Relaxed surfaces of Ag2BaMnV2O8 (P-3)

Miller indices refer to the conventional cell with roughly a = 5.6 Å, c = 7.3 Å. A slab's termination, or an adsorbate's site, needn't be the most stable one. Unless it was free, the lattice is the bulk crystal's, which may come from another functional.

A (0001) slab (8 Ag, 4 Ba, 4 Mn, 32 O and 8 V atoms, net moment 20 μB), relaxed in r2SCAN+U with the first 26 atoms held:
56
Lattice="5.5575 0 0 0 9.6258 0 0 0 30.3726" pbc="T T F"
Ag 2.779 1.604 12.867
O 5.103 1.62 12.87
O 1.603 3.609 12.87
O 4.409 4.396 12.87
Ag 0 6.417 12.867
O 2.324 6.433 12.87
O 4.382 8.422 12.87
O 1.63 9.209 12.87
V 0 3.209 13.4
V 2.779 8.022 13.4
O 0 3.209 15.076
O 2.779 8.022 15.076
Ba 0 0 15.186
Ba 2.779 4.813 15.186
O 2.779 1.604 15.297
O 0 6.417 15.297
V 2.779 1.604 16.973
V 0 6.417 16.973
O 3.927 0.417 17.503
O 1.176 1.204 17.503
Ag 0 3.209 17.505
O 3.233 3.193 17.503
O 1.149 5.23 17.503
O 3.955 6.016 17.503
O 0.454 8.006 17.503
Ag 2.779 8.022 17.505
O 2.972 1.195 8.015
O 5.392 6.878 8.074
Ba 5.417 9.484 8.165
V 2.78 1.502 9.658
V 0.007 6.484 9.693
O 1.096 1.236 10.076
O 1.128 5.224 10.103
O 3.308 3.048 10.19
Ag 5.551 3.301 10.186
O 3.855 0.305 10.34
O 0.535 8.047 10.317
O 4.035 6.106 10.394
Ag 2.771 7.916 10.366
Mn 2.765 4.771 11.427
Mn 0.011 0.026 11.601
Mn 2.768 4.787 18.772
Mn 0.014 0.042 18.946
O 4.481 4.507 20.032
Ag 0.008 6.523 20.007
O 4.302 8.333 19.978
O 2.244 6.392 20.055
Ag 2.785 1.512 20.186
O 5.028 1.765 20.183
O 1.683 3.577 20.296
O 1.651 9.215 20.27
V 5.556 3.311 20.715
V 2.772 7.955 20.679
Ba 2.92 4.955 22.207
O 2.944 7.561 22.298
O 5.364 3.618 22.358

A (0001) slab (4 Ag, 2 Ba, 2 Mn, 16 O and 4 V atoms, net moment 10 μB), relaxed in r2SCAN+U with the first 12 atoms held:
28
Lattice="5.5575 0 0 -2.7787 4.8129 0 0 0 29.0486" pbc="T T F"
O 2.779 1.604 11.654
V 2.779 1.604 13.33
O 3.927 0.417 13.86
O 1.176 1.204 13.86
Ag 0 3.209 13.862
O 3.233 3.193 13.86
Mn 0 0 15.186
O -0.454 1.62 16.513
Ag 2.779 1.604 16.51
O 1.603 3.609 16.513
O -1.149 4.396 16.513
V 0 3.209 17.043
Mn 0 0 8.017
O -0.469 1.623 9.131
O 1.608 3.595 9.131
O -1.139 4.408 9.131
Ag 2.779 1.604 9.296
V 0 3.209 9.681
O 0 3.209 11.342
Ba 0 0 11.668
O 0 3.209 18.698
O 2.779 1.604 18.871
Ba 0 0 18.991
V 2.779 1.604 20.564
O 3.774 0.294 21.069
O 1.147 1.398 21.069
O 3.416 3.121 21.069
Ag 0 3.209 21.284

A (01-12) slab (8 Ag, 4 Ba, 4 Mn, 32 O and 8 V atoms, net moment 20 μB), relaxed in r2SCAN+U with the first 26 atoms held:
56
Lattice="5.5575 0 0 0 12.0726 0 0 0 28.2114" pbc="T T F"
O 0.454 2.69 11.784
Ag 2.779 2.679 11.772
O 4.409 7.169 11.847
V 0 8.436 12.141
O 1.603 7.797 12.322
Ba 0 0 12.653
Mn 2.779 6.036 12.653
O 3.955 4.276 12.985
V 0 3.637 13.165
O 1.149 4.903 13.46
Ag 2.779 9.394 13.534
O 5.103 9.383 13.522
O 2.779 1.213 13.71
O 0 2.625 14.502
Ag 0 6.516 14.677
O 3.233 6.527 14.689
O 1.63 11.007 14.752
V 2.779 0.201 15.046
O 4.382 11.634 15.227
Ba 2.779 3.837 15.558
Mn 0 9.874 15.558
O 1.176 8.113 15.89
V 2.779 7.474 16.07
O 2.324 1.148 16.427
Ag 0 1.159 16.439
O 3.927 8.741 16.365
O 2.881 6.029 8.29
O 1.409 3.61 8.864
O 3.131 10.72 8.966
Ag 5.319 11.113 9.104
V 2.619 4.724 9.305
Mn 0.004 2.391 9.748
O 4.1 3.87 9.702
O 1.17 0.568 9.821
Ba 2.766 8.186 9.838
V 2.701 11.874 10.179
O 3.941 0.987 10.461
Ag 5.413 5.44 10.595
O 5.544 9.34 10.715
O 2.101 5.582 10.758
O 2.508 10.997 11.61
O 0.271 4.914 16.601
O 2.792 6.57 17.496
O 0.677 10.328 17.453
Ag 2.924 10.47 17.617
O 4.396 2.85 17.751
V 0.077 4.036 18.033
O 1.609 3.27 18.391
Ba 0.013 7.724 18.373
Mn 2.775 1.447 18.464
O 4.237 12.04 18.51
V 0.16 11.186 18.906
Ag 3.017 4.797 19.108
O 5.205 5.19 19.245
O 1.369 0.228 19.348
O 5.455 9.881 19.922

A (11-20) slab (8 Ag, 4 Ba, 4 Mn, 32 O and 8 V atoms, net moment 20 μB), relaxed in r2SCAN+U with the first 24 atoms held:
56
Lattice="7.2863 0 0 0 9.6258 0 0 0 27.3419" pbc="T T F"
O 4.97 8.006 11.827
Ba 0 0 12.282
Mn 3.643 0 12.282
O 0.11 3.209 12.282
V 1.787 3.209 12.282
Ag 4.967 3.209 12.282
Ag 2.319 6.417 12.282
V 5.5 6.417 12.282
O 7.176 6.417 12.282
O 2.316 1.62 12.736
O 2.316 4.396 13.43
O 2.316 8.422 13.457
O 4.97 0.417 13.912
O 4.97 6.016 13.884
O 4.97 3.193 14.606
Ag 2.319 1.604 15.06
V 5.5 1.604 15.06
O 7.176 1.604 15.06
Ba 0 4.813 15.06
Mn 3.643 4.813 15.06
O 0.11 8.022 15.06
V 1.787 8.022 15.06
Ag 4.967 8.022 15.06
O 2.316 6.433 15.515
O 2.114 8.529 7.956
O 4.756 0.67 8.295
Ag 1.098 0.649 8.478
Ag 5.824 8.597 8.793
O 4.889 3.37 8.958
O 2.387 6.091 9.326
O 7.256 7.211 9.268
V 1.661 7.665 9.321
V 5.339 1.762 9.419
O 7.07 1.911 9.462
Ba 7.26 4.629 9.742
Mn 3.636 4.667 9.691
O 2.254 3.579 10.679
O 2.008 8.558 10.756
O 4.855 1.283 11.033
O 4.972 5.23 11.117
O 2.314 9.208 16.225
O 2.431 3.53 16.309
O 5.278 5.881 16.585
O 5.033 1.234 16.663
Ba 0.026 0.184 17.6
Mn 3.65 0.146 17.651
O 0.217 2.901 17.88
V 1.947 3.05 17.923
V 5.626 6.773 18.021
O 4.899 8.348 18.015
O 0.03 7.228 18.074
O 2.397 1.442 18.384
Ag 1.462 5.842 18.549
Ag 6.188 4.163 18.864
O 2.531 4.143 19.047
O 5.173 5.909 19.386

A (11-24) slab (14 Ag, 7 Ba, 7 Mn, 56 O and 14 V atoms, net moment 35 μB), relaxed in r2SCAN+U with the first 42 atoms held:
98
Lattice="9.6258 0 0 0 13.2903 0 0 0 27.8027" pbc="T T F"
Ag 3.209 1.271 11.962
O 8.422 6.389 12.147
O 8.006 1.65 12.213
O 4.396 6.412 12.162
V 3.209 7.663 12.349
O 1.604 11.027 12.286
V 6.417 0.979 12.407
Mn 4.813 4.321 12.378
Ba 4.813 10.966 12.378
O 1.62 6.993 12.543
O 8.022 10.906 12.47
O 5.23 2.23 12.594
O 1.204 2.253 12.609
Ag 6.417 7.371 12.794
Ag 8.022 3.595 13.485
O 3.193 3.974 13.737
O 3.609 8.713 13.67
O 9.209 8.736 13.685
O 6.417 0.061 13.809
Ba 0 0 13.901
V 1.604 3.303 13.931
Mn 0 6.645 13.901
V 8.022 9.987 13.872
O 3.209 13.23 13.994
O 0.417 4.554 14.117
O 6.016 4.577 14.132
O 6.433 9.317 14.066
Ag 1.604 9.695 14.317
Ag 3.209 5.919 15.009
O 8.422 11.037 15.194
O 4.396 11.06 15.209
O 1.604 2.384 15.332
O 8.006 6.298 15.26
Ba 4.813 2.324 15.425
Mn 4.813 8.969 15.425
V 3.209 12.311 15.395
O 8.022 2.263 15.517
V 6.417 5.627 15.454
O 5.23 6.878 15.641
O 1.62 11.64 15.589
O 1.204 6.901 15.656
Ag 6.417 12.019 15.841
O 3.407 4.265 8.201
O 5.254 8.65 8.314
Ag 3.188 9.837 8.937
O 7.741 10.071 8.985
O 4.412 1.743 9.084
V 3.189 3.061 9.318
V 6.118 9.711 9.348
O 1.631 2.396 9.439
Ba 4.795 6.366 9.425
O 8.111 6.402 9.513
O 5.175 11.186 9.48
Mn 4.689 13.117 9.518
O 1.267 10.752 9.61
Ag 6.101 2.83 9.891
Ag 8.048 11.985 10.259
O 9.19 4.046 10.713
O 3.106 12.645 10.707
Mn 0.151 2.008 10.829
O 3.502 3.931 10.814
V 8.063 5.359 10.798
Ba 9.252 8.756 10.765
V 1.54 11.895 10.848
O 6.416 4.722 10.912
O 3.196 8.458 10.874
O 6.19 8.965 10.882
O 0.297 13.149 10.958
O 6.087 13.25 11.048
Ag 1.549 5.007 11.336
Ag 8.077 8.283 16.467
O 3.539 0.041 16.755
O 9.329 0.141 16.844
O 3.436 4.326 16.92
O 6.43 4.832 16.928
O 3.21 8.568 16.891
V 8.086 1.395 16.955
Ba 0.374 4.535 17.038
V 1.563 7.931 17.005
O 6.124 9.359 16.989
Mn 9.475 11.283 16.974
O 6.52 0.645 17.096
O 0.436 9.244 17.09
Ag 1.578 1.306 17.543
Ag 3.524 10.46 17.912
O 8.359 2.539 18.193
Mn 4.937 0.173 18.285
O 4.451 2.105 18.323
O 1.515 6.888 18.29
Ba 4.831 6.924 18.378
O 7.995 10.895 18.363
V 3.508 3.579 18.455
V 6.437 10.229 18.484
O 5.214 11.547 18.718
O 1.884 3.219 18.818
Ag 6.438 3.454 18.866
O 4.372 4.64 19.489
O 6.219 9.025 19.602
